Relaxed structures from a DFT study of these cases:
- tetrakis(dimethylamido)hafnium adsorbed on a full inhibitor layer of methanesulfonic acid (bound by MeSO3H + OH* → CH3SO3* + H2O; 3.4 per nm²), less one molecule per cell, on amorphous SiO2 with 4.1 OH per nm²
- the reaction O-H* + Hf(NMe2)4 → O-Hf(NMe2)3* + HNMe2 (Hf(NMe2)4 = tetrakis(dimethylamido)hafnium) at a full inhibitor layer of methanesulfonic acid (bound by MeSO3H + OH* → CH3SO3* + H2O; 3.4 per nm²) on amorphous SiO2 with 4.1 OH per nm²
- the reaction O-H* + Hf(NMe2)4 → O-Hf(NMe2)3* + HNMe2 (Hf(NMe2)4 = tetrakis(dimethylamido)hafnium) at a full inhibitor layer of methanesulfonic acid (bound by MeSO3H + OH* → CH3SO3* + H2O; 3.4 per nm²), less one molecule per cell, on amorphous SiO2 with 4.1 OH per nm²
- the reaction [CH3O3S]* + Hf(NMe2)4 → NMe2* + [CH3O3S]Hf(NMe2)3 (Hf(NMe2)4 = tetrakis(dimethylamido)hafnium) at a full inhibitor layer of methanesulfonic acid (bound by MeSO3H + OH* → CH3SO3* + H2O; 3.4 per nm²) on amorphous SiO2 with 4.1 OH per nm²
- tetrakis(dimethylamido)hafnium adsorbed on a full inhibitor layer of methanesulfonic acid (bound by MeSO3H + OH* → CH3SO3* + H2O; 3.4 per nm²) on amorphous SiO2 with 4.1 OH per nm²
- the reaction [CH3O3S]* + Hf(NMe2)4 → NMe2* + [CH3O3S]Hf(NMe2)3 (Hf(NMe2)4 = tetrakis(dimethylamido)hafnium) at a full inhibitor layer of methanesulfonic acid (bound by MeSO3H + OH* → CH3SO3* + H2O; 3.4 per nm²), less one molecule per cell, on amorphous SiO2 with 4.1 OH per nm²

They can include metastable forms and reference structures, such as a clean host or a free molecule. Learned potentials proposed many of the starting structures, and made any amorphous part.

A slab (C11H39HfN3O70S5Si29), relaxed in r2SCAN+rVV10 with the first 34 atoms held:
158
Lattice="12.0481 0 0 -0.1842 12.0409 0 0 0 32.5" pbc="T T F"
H 6.495 8.504 6
H 1.397 2.37 6.221
H 5.891 4.253 6.189
H 11.44 11.547 6.236
O 0.269 11.591 6.618
O 0.771 2.226 6.933
O 8.161 3.645 7.092
H 10.633 4.226 7.212
Si 6.606 3.958 7.436
Si 6.571 8.685 7.449
Si 0.771 0.764 7.654
O 7.192 10.182 7.744
H 2.94 4.14 7.884
Si 9.444 3.98 8.027
O 5.941 2.668 8.148
O 7.549 7.546 8.092
O 5.076 8.57 8.086
O 2.237 0.405 8.21
O 6.488 5.182 8.481
O 9.145 0.083 8.704
O 11.695 0.874 8.784
O 9.067 5.368 8.81
O 3.884 10.753 8.875
O 9.703 2.679 8.951
Si 7.654 6.183 8.968
Si 7.948 10.878 9.001
Si 3.326 0.06 9.347
Si 10.2 1.178 9.301
Si 4.285 9.267 9.312
O 8.806 9.659 9.647
O 2.968 8.441 9.835
O 6.863 11.426 10.101
O 5.329 9.28 10.562
O 2.308 11.819 10.685
Si 3.026 4.303 9.323
O 3.059 5.899 9.438
O 4.477 1.159 9.657
Si 5.362 2.511 9.659
O 4.382 3.738 9.996
O 1.8 3.619 10.133
O 7.342 6.41 10.537
Si 2.844 7.016 10.554
O 6.556 2.624 10.76
O 10.308 1.105 10.913
O 1.374 6.745 11.197
Si 9.201 9.471 11.22
O 11.728 3.283 11.524
O 10.664 10.04 11.522
Si 1.3 3.325 11.645
O 4.111 7.033 11.585
O 9.01 7.956 11.737
Si 7.104 11.468 11.705
O 9.03 3.159 11.836
Si 10.462 2.369 11.93
Si 4.965 8.4 11.917
Si 7.57 2.458 12.007
Si 7.686 7.043 11.978
Si 1.983 0.294 12.132
O 7.854 0.869 12.14
O 8.19 10.366 12.092
O 1.958 1.937 12.197
O 0.276 11.867 12.319
O 6.401 7.918 12.488
O 1.69 4.599 12.617
Si 1.143 6.146 12.694
O 5.862 11.136 12.688
Si 11.348 10.705 12.834
O 3.993 9.235 12.89
O 8.008 5.924 13.111
O 2.738 11.579 13.204
O 11.693 6.101 13.34
O 10.799 1.876 13.429
O 0.136 9.467 13.443
O 6.965 2.909 13.453
H 4.924 6.046 13.643
O 1.872 7.295 13.583
O 10.227 11.386 13.845
Si 3.334 10.274 13.958
Si 1.106 8.528 14.339
Si 5.922 11.208 14.314
Si 10.174 0.832 14.496
H 1.008 3.421 14.53
H 5.624 4.701 14.606
C 4.995 5.59 14.629
O 6.41 0.655 14.722
Si 8.284 6.086 14.72
Si 7.228 2.018 14.797
O 8.774 1.563 14.875
Si 11.257 6.542 14.861
O 9.696 6.865 14.874
O 2.275 9.478 14.887
O 7.097 10.217 14.918
O 4.516 10.774 14.927
H 3.993 5.367 14.997
O 7.047 7.169 15.126
O 0.855 11.88 15.247
O 4.184 2.195 15.284
O 0.076 7.814 15.375
C 1.002 3.233 15.599
O 8.174 4.869 15.716
S 5.682 6.768 15.734
O 4.856 7.927 15.781
O 10.987 0.842 15.931
H 0.125 2.679 15.905
H 1.916 2.723 15.897
O 11.557 5.285 15.893
O 1.957 5.632 15.883
O 6.471 2.756 16.094
H 10.903 10.067 16.192
S 0.23 0.054 16.413
S 0.933 4.771 16.415
S 7.763 10.257 16.368
S 4.96 2.216 16.492
O 8.562 9.08 16.465
O 8.413 11.528 16.53
H 9.772 2.912 16.613
H 4.032 4.328 16.938
O 5.956 6.105 17.008
C 11.429 10.579 16.994
O 5.127 1.03 17.273
H 5.813 9.299 17.266
H 0.229 9.99 17.341
H 5.779 11.097 17.286
O 0.766 0.785 17.515
C 4.369 3.485 17.532
C 6.383 10.206 17.452
C 9.974 2.773 17.674
H 11.059 2.738 17.822
O 0.83 4.605 17.827
H 10.748 10.802 17.812
Hf 7.915 5.091 17.858
H 10.406 7.943 17.926
H 9.577 1.788 17.967
H 3.532 3.03 18.064
H 10.703 6.194 18.066
H 5.176 3.784 18.212
N 9.391 3.854 18.424
N 8.744 6.798 18.533
C 10.175 7.039 18.506
H 6.797 10.221 18.458
H 8.393 8.802 19.045
H 6.992 7.736 19.237
H 5.385 6.268 19.347
C 8.077 7.793 19.342
N 6.599 4.539 19.367
H 10.572 7.181 19.522
H 7.469 2.653 19.714
H 11.009 4.095 19.75
C 9.927 3.915 19.774
H 4.61 4.845 20.042
C 5.569 5.381 19.951
C 6.713 3.313 20.14
H 5.758 2.764 20.159
H 9.757 2.974 20.315
H 9.454 4.717 20.345
H 8.32 7.677 20.409
H 5.845 5.705 20.965
H 6.981 3.516 21.187

A slab (C5H22O70S5Si29), relaxed in r2SCAN+rVV10 with the first 34 atoms held:
131
Lattice="12.0481 0 0 -0.1842 12.0409 0 0 0 27.5" pbc="T T F"
H 6.495 8.504 6
H 1.397 2.37 6.221
H 5.891 4.253 6.189
H 11.44 11.547 6.235
O 0.269 11.591 6.618
O 0.771 2.226 6.933
O 8.161 3.645 7.092
H 10.633 4.226 7.212
Si 6.606 3.958 7.436
Si 6.571 8.685 7.449
Si 0.771 0.764 7.654
O 7.192 10.182 7.743
H 2.94 4.14 7.884
Si 9.444 3.98 8.027
O 5.941 2.668 8.148
O 7.549 7.546 8.092
O 5.076 8.57 8.086
O 2.237 0.405 8.21
O 6.488 5.182 8.481
O 9.145 0.083 8.704
O 11.695 0.874 8.784
O 9.067 5.368 8.81
O 3.884 10.753 8.875
O 9.703 2.679 8.951
Si 7.654 6.183 8.968
Si 7.948 10.878 9
Si 3.326 0.06 9.347
Si 10.2 1.178 9.301
Si 4.285 9.267 9.312
O 8.806 9.659 9.647
O 2.968 8.441 9.835
O 6.863 11.426 10.101
O 5.329 9.28 10.562
O 2.308 11.819 10.685
Si 2.994 4.302 9.337
O 2.994 5.896 9.486
O 4.471 1.164 9.659
Si 5.352 2.52 9.656
O 4.364 3.744 9.989
O 1.782 3.62 10.175
O 7.363 6.434 10.536
Si 2.854 7.032 10.595
O 6.539 2.648 10.762
O 10.327 1.09 10.903
Si 9.22 9.491 11.211
O 1.416 6.805 11.329
O 10.698 10.052 11.453
O 11.741 3.249 11.615
O 4.143 7.035 11.596
Si 1.311 3.313 11.7
O 9.062 7.976 11.738
Si 7.111 11.476 11.708
O 9.042 3.162 11.781
Si 10.449 2.336 11.939
Si 4.994 8.402 11.927
Si 7.588 2.456 11.975
Si 7.721 7.09 11.967
Si 2.022 0.308 12.137
O 7.895 0.876 12.073
O 8.208 10.379 12.092
O 2.026 1.946 12.226
O 0.306 11.907 12.299
O 6.454 7.974 12.46
O 1.71 4.582 12.679
Si 11.458 10.659 12.743
O 5.879 11.237 12.732
Si 1.169 6.121 12.782
O 3.999 9.241 12.881
O 8.032 5.971 13.086
O 0.387 9.438 13.169
O 2.78 11.6 13.216
O 10.699 1.757 13.414
O 7.006 2.848 13.443
O 11.709 6.097 13.415
H 5.438 5.201 13.576
O 1.899 7.181 13.795
O 10.384 11.211 13.861
Si 3.367 10.282 13.955
Si 1.143 8.56 14.293
Si 5.9 11.343 14.367
Si 10.192 0.646 14.456
H 3.944 5.543 14.484
O 9.069 4.069 14.635
C 4.965 5.171 14.556
Si 8.544 5.59 14.57
O 6.13 0.834 14.802
O 8.674 1.075 14.783
Si 7.306 1.935 14.769
H 9.988 3.866 14.904
Si 11.337 6.605 14.933
O 2.294 9.5 14.894
O 7.169 10.461 14.901
H 4.998 4.17 14.98
O 4.541 10.736 14.953
O 9.755 6.54 15.083
O 5.743 7.594 15.082
O 1.079 0.039 15.24
O -0.071 8.061 15.252
O 11.615 3.492 15.369
H 2.245 4.045 15.552
O 7.286 5.745 15.617
S 5.793 6.28 15.65
O 10.915 0.789 15.934
O 8.432 8.746 16.029
O 7.086 2.856 16.105
O 0.088 5.739 16.098
S 7.814 10.006 16.287
S 0.272 0.253 16.41
H 11.212 10.129 16.409
S 0.122 4.212 16.496
C 1.854 3.941 16.563
O 8.635 11.084 16.756
H 1.989 2.927 16.933
H 5.742 9.106 16.897
O 5.322 6.08 16.979
C 11.717 10.754 17.142
H 2.295 4.67 17.241
C 6.428 9.818 17.349
O 0.732 1.146 17.424
H 9.238 1.723 17.531
H 0.608 10.303 17.462
H 5.98 10.798 17.508
S 6.991 2.394 17.646
O 6.538 1.036 17.684
O 11.566 4.076 17.777
H 9.061 3.469 17.925
H 11.063 10.947 17.988
C 8.686 2.465 18.105
O 6.252 3.414 18.308
H 6.828 9.428 18.284
H 8.728 2.231 19.168

A slab (C5H22O70S5Si29), relaxed in r2SCAN+rVV10 with the first 34 atoms held:
131
Lattice="12.0481 0 0 -0.1842 12.0409 0 0 0 27.5" pbc="T T F"
H 6.495 8.504 6
H 1.397 2.37 6.221
H 5.891 4.253 6.189
H 11.44 11.547 6.235
O 0.269 11.591 6.618
O 0.771 2.226 6.933
O 8.161 3.645 7.092
H 10.633 4.226 7.212
Si 6.606 3.958 7.436
Si 6.571 8.685 7.449
Si 0.771 0.764 7.654
O 7.192 10.182 7.743
H 2.94 4.14 7.884
Si 9.444 3.98 8.027
O 5.941 2.668 8.148
O 7.549 7.546 8.092
O 5.076 8.57 8.086
O 2.237 0.405 8.21
O 6.488 5.182 8.481
O 9.145 0.083 8.704
O 11.695 0.874 8.784
O 9.067 5.368 8.81
O 3.884 10.753 8.875
O 9.703 2.679 8.951
Si 7.654 6.183 8.968
Si 7.948 10.878 9
Si 3.326 0.06 9.347
Si 10.2 1.178 9.301
Si 4.285 9.267 9.312
O 8.806 9.659 9.647
O 2.968 8.441 9.835
O 6.863 11.426 10.101
O 5.329 9.28 10.562
O 2.308 11.819 10.685
Si 2.996 4.302 9.337
O 2.993 5.897 9.49
O 4.472 1.165 9.659
Si 5.353 2.52 9.656
O 4.367 3.746 9.988
O 1.785 3.617 10.174
O 7.358 6.433 10.535
Si 2.85 7.034 10.598
O 6.541 2.649 10.761
O 10.329 1.092 10.901
Si 9.217 9.489 11.213
O 1.412 6.81 11.333
O 10.694 10.044 11.463
O 11.74 3.256 11.606
O 4.136 7.039 11.601
Si 1.309 3.315 11.698
O 9.055 7.972 11.738
Si 7.113 11.479 11.708
O 9.045 3.164 11.788
Si 10.454 2.338 11.937
Si 4.992 8.405 11.928
Si 7.592 2.455 11.974
Si 7.714 7.087 11.965
Si 2.015 0.307 12.135
O 7.907 0.877 12.06
O 8.199 10.373 12.092
O 2.017 1.945 12.225
O 0.301 11.901 12.292
O 6.448 7.969 12.464
O 1.709 4.584 12.676
O 5.883 11.262 12.741
Si 1.166 6.121 12.785
Si 11.455 10.656 12.751
O 4.008 9.252 12.884
O 8.021 5.964 13.083
O 0.388 9.437 13.178
O 2.771 11.599 13.216
O 10.717 1.757 13.407
O 7.004 2.839 13.442
O 11.707 6.101 13.421
H 5.401 5.222 13.613
O 1.899 7.178 13.799
O 10.377 11.214 13.86
Si 3.366 10.287 13.958
Si 1.146 8.559 14.3
Si 5.903 11.352 14.375
Si 10.206 0.654 14.457
H 3.922 5.637 14.516
C 4.927 5.223 14.593
Si 8.541 5.594 14.566
O 9.046 4.069 14.662
O 6.156 0.835 14.843
O 8.689 1.09 14.764
Si 7.325 1.945 14.775
H 9.975 3.855 14.89
Si 11.33 6.609 14.938
O 2.306 9.489 14.897
O 7.156 10.441 14.909
H 4.913 4.231 15.041
O 4.535 10.758 14.954
O 9.742 6.56 15.065
O 5.751 7.635 15.107
O 0.856 11.947 15.234
O 11.622 3.515 15.282
O -0.068 8.06 15.262
H 2.248 4.092 15.564
O 7.278 5.756 15.613
S 5.798 6.318 15.663
O 10.934 0.799 15.929
O 7.122 2.845 16.136
O 0.049 5.734 16.116
O 8.387 8.767 16.137
S 7.769 10.039 16.327
S 0.261 0.197 16.408
S 0.092 4.188 16.455
H 11.101 10.121 16.466
C 1.825 3.929 16.553
O 8.575 11.135 16.773
H 1.972 2.898 16.87
H 5.682 9.162 16.934
O 4.839 2.905 17.025
O 5.364 6.125 17.012
C 11.628 10.744 17.184
H 2.237 4.619 17.286
O 0.791 1.086 17.39
S 6.17 2.512 17.383
C 6.357 9.898 17.364
H 0.494 10.259 17.526
H 5.901 10.881 17.467
O 11.503 3.998 17.711
O 6.415 1.172 17.819
H 10.977 10.996 18.017
H 6.698 4.655 18.159
H 6.739 9.56 18.327
C 6.855 3.646 18.535
H 7.909 3.41 18.66
H 6.31 3.493 19.465

A slab (C13H46HfN4O70S5Si29), relaxed in r2SCAN+rVV10 with the first 34 atoms held:
168
Lattice="12.0481 0 0 -0.1842 12.0409 0 0 0 32.5" pbc="T T F"
H 6.495 8.504 6
H 1.397 2.37 6.221
H 5.891 4.253 6.189
H 11.44 11.547 6.236
O 0.269 11.591 6.618
O 0.771 2.226 6.933
O 8.161 3.645 7.092
H 10.633 4.226 7.212
Si 6.606 3.958 7.436
Si 6.571 8.685 7.449
Si 0.771 0.764 7.654
O 7.192 10.182 7.744
H 2.94 4.14 7.884
Si 9.444 3.98 8.027
O 5.941 2.668 8.148
O 7.549 7.546 8.092
O 5.076 8.57 8.086
O 2.237 0.405 8.21
O 6.488 5.182 8.481
O 9.145 0.083 8.704
O 11.695 0.874 8.784
O 9.067 5.368 8.81
O 3.884 10.753 8.875
O 9.703 2.679 8.951
Si 7.654 6.183 8.968
Si 7.948 10.878 9.001
Si 3.326 0.06 9.347
Si 10.2 1.178 9.301
Si 4.285 9.267 9.312
O 8.806 9.659 9.647
O 2.968 8.441 9.835
O 6.863 11.426 10.101
O 5.329 9.28 10.562
O 2.308 11.819 10.685
Si 3.007 4.301 9.334
O 2.999 5.893 9.491
O 4.478 1.164 9.664
Si 5.362 2.519 9.664
O 4.379 3.747 9.992
O 1.797 3.589 10.148
O 7.316 6.455 10.519
Si 2.845 7.031 10.6
O 6.553 2.656 10.784
O 10.327 1.087 10.903
Si 9.218 9.477 11.211
O 1.413 6.794 11.33
O 10.698 10.02 11.46
O 11.749 3.252 11.583
O 4.138 7.04 11.598
Si 1.325 3.307 11.676
O 9.032 7.96 11.72
Si 7.114 11.464 11.714
Si 10.494 2.313 11.945
O 9.068 3.15 11.897
Si 7.67 7.112 11.947
Si 4.973 8.414 11.927
O 7.926 0.862 12.04
Si 7.59 2.429 12.005
Si 2.016 0.291 12.139
O 8.204 10.363 12.094
O 1.996 1.926 12.217
O 0.317 11.841 12.305
O 6.428 8.004 12.486
O 1.737 4.565 12.643
Si 1.177 6.1 12.79
Si 11.472 10.592 12.76
O 5.907 11.272 12.779
O 3.994 9.267 12.872
O 7.913 5.968 13.05
O 0.347 9.351 13.209
O 2.788 11.612 13.218
O 10.785 1.759 13.424
O 11.723 6.048 13.405
O 7.036 2.782 13.497
H 9.27 3.899 13.696
H 5.162 5.381 13.763
O 1.932 7.149 13.785
O 10.41 11.186 13.867
Si 3.348 10.283 13.959
Si 1.138 8.484 14.335
Si 5.906 11.314 14.419
Si 10.264 0.626 14.45
Si 8.537 5.757 14.526
O 9.171 4.266 14.585
O 8.731 1.027 14.725
Si 7.364 1.873 14.825
H 0.274 3.806 14.808
C 4.929 5.194 14.811
O 6.186 0.786 14.944
Si 11.293 6.509 14.948
O 9.69 6.816 14.87
O 2.279 9.483 14.867
H 3.879 5.404 15.019
O 7.139 10.384 14.962
O 4.518 10.74 14.963
H 5.188 4.179 15.1
O 5.674 7.641 15.275
O -0.026 7.943 15.315
O 0.947 12.004 15.285
O 7.327 5.845 15.648
S 5.842 6.325 15.801
O 10.99 0.825 15.909
C 0.013 3.984 15.853
O 7.313 2.839 16.135
H 11.201 3.351 16.092
N 11.781 5.384 16.088
O 8.315 8.741 16.295
S 0.33 0.256 16.443
S 7.736 10.037 16.41
H 0.844 3.666 16.486
H 11.238 10.143 16.503
H 2.839 2.622 16.791
O 8.583 11.135 16.784
H 4.548 3.179 16.967
H 2.147 8.994 17.104
H 5.602 9.294 17.059
O 5.52 6.085 17.182
C 11.692 10.812 17.232
H 2.009 7.232 17.269
O 0.8 1.186 17.413
H 9.262 1.19 17.533
C 3.668 2.791 17.474
C 11.507 5.682 17.494
C 6.327 10.003 17.454
H 5.929 11.014 17.538
H 9.644 2.951 17.629
H 11.366 6.755 17.638
S 7.34 2.515 17.724
H 0.546 10.373 17.655
H 10.597 5.174 17.841
C 2.154 8.162 17.818
O 6.547 1.343 17.94
H 3.916 1.869 17.995
C 9.03 2.138 18.009
O 2.887 5.253 17.958
H 10.98 11.068 18.013
H 0.299 5.361 18.115
O 7.011 3.753 18.34
H 6.689 9.657 18.423
H 3.647 10.251 18.393
H 7.478 6.322 18.474
H 1.274 8.293 18.476
N 3.389 8.156 18.564
S 3.162 3.973 18.681
H 9.133 2.062 19.091
H 8.066 7.856 19.14
C 3.601 9.46 19.161
Hf 4.384 6.508 19.275
O 2.046 3.433 19.395
C 7.532 6.921 19.379
O 4.377 4.272 19.492
H 4.529 9.49 19.734
H 2.783 9.735 19.846
N 6.215 7.184 19.931
H 8.16 6.379 20.102
H 1.798 7.808 20.607
H 6.847 8.927 20.958
N 3.424 6.566 21.053
C 6.362 7.956 21.154
C 2.181 7.2 21.425
H 5.393 8.146 21.615
H 1.415 6.454 21.682
H 4.88 5.278 21.868
H 6.995 7.432 21.885
C 3.917 5.722 22.128
H 3.22 4.9 22.345
H 2.305 7.848 22.307
H 4.053 6.302 23.052

A slab (C6H25NO67S4Si29), relaxed in r2SCAN+rVV10 with the first 34 atoms held:
132
Lattice="12.0481 0 0 -0.1842 12.0409 0 0 0 32.5" pbc="T T F"
H 6.495 8.504 6
H 1.397 2.37 6.221
H 5.891 4.253 6.189
H 11.44 11.547 6.236
O 0.269 11.591 6.618
O 0.771 2.226 6.933
O 8.161 3.645 7.092
H 10.633 4.226 7.212
Si 6.606 3.958 7.436
Si 6.571 8.685 7.449
Si 0.771 0.764 7.654
O 7.192 10.182 7.744
H 2.94 4.14 7.884
Si 9.444 3.98 8.027
O 5.941 2.668 8.148
O 7.549 7.546 8.092
O 5.076 8.57 8.086
O 2.237 0.405 8.21
O 6.488 5.182 8.481
O 9.145 0.083 8.704
O 11.695 0.874 8.784
O 9.067 5.368 8.81
O 3.884 10.753 8.875
O 9.703 2.679 8.951
Si 7.654 6.183 8.968
Si 7.948 10.878 9.001
Si 3.326 0.06 9.347
Si 10.2 1.178 9.301
Si 4.285 9.267 9.312
O 8.806 9.659 9.647
O 2.968 8.441 9.835
O 6.863 11.426 10.101
O 5.329 9.28 10.562
O 2.308 11.819 10.685
Si 3.008 4.298 9.334
O 3.009 5.891 9.477
O 4.477 1.162 9.662
Si 5.359 2.516 9.658
O 4.378 3.743 9.993
O 1.798 3.59 10.155
O 7.345 6.435 10.531
Si 2.858 7.026 10.589
O 6.563 2.644 10.759
O 10.322 1.081 10.904
Si 9.218 9.48 11.214
O 1.42 6.789 11.307
O 10.692 10.035 11.487
O 11.753 3.235 11.594
O 4.15 7.032 11.584
Si 1.331 3.302 11.683
O 9.049 7.963 11.719
Si 7.109 11.464 11.709
Si 10.488 2.307 11.945
O 9.065 3.149 11.882
Si 4.983 8.402 11.925
Si 7.587 2.43 11.986
Si 7.691 7.107 11.958
Si 2.016 0.284 12.144
O 7.918 0.861 12.061
O 8.2 10.366 12.094
O 2.006 1.921 12.222
O 0.312 11.848 12.321
O 6.451 8.019 12.455
O 1.73 4.569 12.644
O 5.88 11.27 12.748
Si 1.18 6.108 12.769
Si 11.448 10.618 12.792
O 3.993 9.243 12.878
O 7.958 6.001 13.094
O 2.776 11.581 13.223
O 0.307 9.381 13.287
O 10.752 1.764 13.434
O 11.715 6.084 13.364
O 7.008 2.81 13.458
H 9.245 3.876 13.693
O 1.932 7.17 13.756
O 10.385 11.222 13.896
Si 3.352 10.259 13.965
Si 1.142 8.484 14.351
Si 5.897 11.323 14.384
Si 10.22 0.658 14.483
H 11.906 3.718 14.597
O 9.158 4.222 14.591
H 5.056 4.8 14.647
Si 8.556 5.734 14.57
O 8.699 1.101 14.774
Si 7.307 1.911 14.793
O 6.152 0.8 14.894
Si 11.363 6.465 14.946
O 2.286 9.475 14.905
O 7.167 10.43 14.899
O 9.761 6.724 14.962
O 5.744 7.524 15.047
O 4.532 10.723 14.956
O 1.146 0.17 15.272
O 0.028 7.894 15.364
C 0.066 3.892 15.651
C 4.871 5.157 15.659
H 3.871 5.584 15.73
O 7.386 5.8 15.719
O 10.955 0.863 15.946
H 1.068 3.512 15.877
N -0.023 5.304 15.968
S 5.978 6.483 16.005
O 7.143 2.908 16.076
H 11.399 3.307 16.235
O 8.287 8.698 16.161
S 7.796 10.026 16.312
H 11.313 10.188 16.337
S 0.324 0.334 16.438
H 5.019 4.377 16.402
O 8.721 11.061 16.671
H 5.673 9.356 17.028
C 11.784 10.799 17.104
C 0.265 5.582 17.367
O 5.949 6.793 17.397
C 6.416 10.059 17.397
H 0.679 10.36 17.429
O 0.734 1.209 17.486
H 9.515 2.292 17.475
H 6.045 11.081 17.464
S 7.195 2.607 17.645
H 1.264 5.216 17.628
H 0.23 6.652 17.565
H 9.057 4.025 17.659
O 6.98 1.207 17.849
H 11.104 10.944 17.939
C 8.874 3.005 17.991
H 11.597 5.082 18.031
O 6.329 3.565 18.247
H 6.795 9.731 18.364
H 8.998 2.923 19.07

A molecule (C7H21HfN3O3S), relaxed in r2SCAN+rVV10:
36
C7H21HfN3O3S
C 0.523 -1.303 -3.635
S -0.915 -0.758 -2.769
O -1.004 -1.599 -1.535
O -0.576 0.596 -2.221
O -2.035 -0.808 -3.648
H 1.375 -1.246 -2.961
H 0.659 -0.65 -4.495
H 0.347 -2.327 -3.96
Hf -0.305 0 -0.097
C -2.168 1.74 1.728
N -1.252 1.655 0.609
C -1.066 2.954 -0.01
H -3.143 2.139 1.414
H -2.337 0.755 2.166
H -1.785 2.404 2.517
H -0.416 2.886 -0.884
H -0.619 3.677 0.688
H -2.023 3.373 -0.352
C -1.268 -2.723 1.354
N -0.673 -1.411 1.292
C -0.167 -0.968 2.58
H -1.626 -3.022 0.371
H -2.117 -2.744 2.053
H -0.545 -3.474 1.703
H 0.286 0.032 2.502
H -0.964 -0.9 3.333
H 0.608 -1.644 2.967
C 2.675 -0.63 0.57
N 1.716 0.211 -0.116
C 2.362 1.357 -0.727
H 2.183 -1.5 1.006
H 3.45 -0.992 -0.121
H 3.191 -0.088 1.377
H 2.849 2 0.019
H 3.136 1.041 -1.442
H 1.642 1.967 -1.277

A slab (C12H44HfN4O68S4Si29), relaxed in r2SCAN+rVV10 with the first 34 atoms held:
162
Lattice="12.0481 0 0 -0.1842 12.0409 0 0 0 30" pbc="T T F"
H 6.495 8.504 6
H 1.397 2.37 6.221
H 5.891 4.253 6.189
H 11.44 11.547 6.236
O 0.269 11.591 6.618
O 0.771 2.226 6.933
O 8.161 3.645 7.092
H 10.633 4.226 7.212
Si 6.606 3.958 7.436
Si 6.571 8.685 7.449
Si 0.771 0.764 7.654
O 7.192 10.182 7.744
H 2.94 4.14 7.884
Si 9.444 3.98 8.027
O 5.941 2.668 8.148
O 7.549 7.546 8.092
O 5.076 8.57 8.086
O 2.237 0.405 8.21
O 6.488 5.182 8.481
O 9.145 0.083 8.704
O 11.695 0.874 8.784
O 9.067 5.368 8.81
O 3.884 10.753 8.875
O 9.703 2.679 8.951
Si 7.654 6.183 8.968
Si 7.948 10.878 9.001
Si 3.326 0.06 9.346
Si 10.2 1.178 9.301
Si 4.285 9.267 9.312
O 8.806 9.659 9.647
O 2.968 8.441 9.835
O 6.863 11.426 10.101
O 5.329 9.28 10.562
O 2.308 11.819 10.685
Si 3.009 4.301 9.33
O 2.992 5.895 9.475
O 4.464 1.17 9.659
Si 5.355 2.519 9.656
O 4.379 3.754 9.986
O 1.806 3.591 10.154
O 7.33 6.439 10.528
Si 2.841 7.028 10.586
O 6.544 2.641 10.756
O 10.341 1.102 10.903
Si 9.188 9.486 11.225
O 1.404 6.793 11.312
O 10.67 10.017 11.514
O 11.738 3.284 11.554
O 4.124 7.035 11.592
Si 1.306 3.312 11.67
O 9.012 7.967 11.746
Si 7.089 11.497 11.716
O 9.045 3.188 11.754
Si 10.454 2.375 11.91
Si 4.977 8.401 11.916
Si 7.599 2.467 11.966
Si 7.679 7.072 11.967
Si 2.003 0.278 12.136
O 7.921 0.889 12.065
O 8.158 10.366 12.09
O 1.964 1.921 12.226
O 0.306 11.837 12.347
O 6.406 7.935 12.502
O 1.709 4.568 12.655
O 5.837 11.325 12.722
Si 1.178 6.112 12.774
Si 11.411 10.626 12.817
O 4.005 9.252 12.874
O 7.977 5.924 13.064
O 0.266 9.385 13.333
O 2.742 11.602 13.257
O 10.741 1.829 13.396
O 7.044 2.894 13.431
O 11.716 6.083 13.399
O 1.919 7.176 13.761
O 10.321 11.278 13.854
Si 3.383 10.282 13.965
H 5.032 6.24 14.219
Si 10.179 0.722 14.423
Si 1.15 8.509 14.368
Si 5.927 11.391 14.385
Si 8.56 5.664 14.54
H 1.316 1.973 14.624
O 9.223 4.199 14.636
O 6.094 0.908 14.798
O 8.681 1.16 14.776
Si 7.285 1.976 14.761
Si 11.275 6.559 14.902
O 9.685 6.781 14.912
O 2.343 9.444 14.887
O 4.562 10.745 14.944
O 7.246 10.693 14.949
H 7.216 9.751 15.185
C 4.866 6.345 15.29
O 0.051 7.867 15.382
O 6.824 8.073 15.373
H 9.541 3.904 15.508
H 4.116 7.111 15.486
O 0.628 11.462 15.58
C 1.315 1.979 15.712
O 7.348 5.72 15.663
H 4.595 5.396 15.751
O 10.978 0.956 15.856
O 11.736 5.331 15.935
S 6.354 6.893 16.047
H 2.329 1.873 16.098
H 0.84 2.884 16.083
O 7.201 2.908 16.104
H 9.603 9.817 16.08
S 0.393 0.594 16.282
O 5.012 3.52 17.011
C 9.703 9.534 17.141
H 8.519 11.969 17.066
O 10.436 3.717 17.173
H 10.539 8.834 17.217
S 11.081 4.995 17.348
S 6.213 2.815 17.363
H 1.882 8.373 17.404
H 8.788 8.982 17.415
H 2.908 10.671 17.431
O 6.216 6.886 17.463
O 0.414 0.62 17.719
O 6.126 1.457 17.793
O 10.302 6.111 17.781
H 1.078 4.005 17.99
N 9.919 10.674 18.001
H 7.249 4.776 18.148
C 8.77 11.552 18.052
C 0.457 4.818 18.359
H 0.989 5.767 18.362
C 1.49 8.581 18.416
H 7.867 11.026 18.401
C 7.161 3.753 18.507
H 0.542 8.047 18.53
C 2.538 10.717 18.469
H 8.133 3.274 18.608
N 1.295 9.994 18.636
H 9.14 0.349 18.73
H 2.421 11.771 18.732
H 2.216 8.15 19.129
H 3.334 10.309 19.111
Hf 11.535 10.794 19.244
H 6.613 3.722 19.447
H 0.087 4.581 19.356
H 1.17 1.551 19.839
H 8.969 9.055 19.851
H 11.813 2.461 20.426
H 9.71 7.529 20.363
N 10.968 9.232 20.442
N 11.631 0.36 20.532
C 0.381 1.557 20.593
C 9.669 8.614 20.562
H -0.012 7.588 21.25
H 0.835 9.144 21.302
C 11.901 8.674 21.397
H 9.94 1.231 21.466
H 9.834 11.502 21.541
C 10.622 0.371 21.573
H 0.859 1.682 21.578
H 9.249 8.736 21.574
H 11.56 8.812 22.435
H 11.069 0.439 22.577
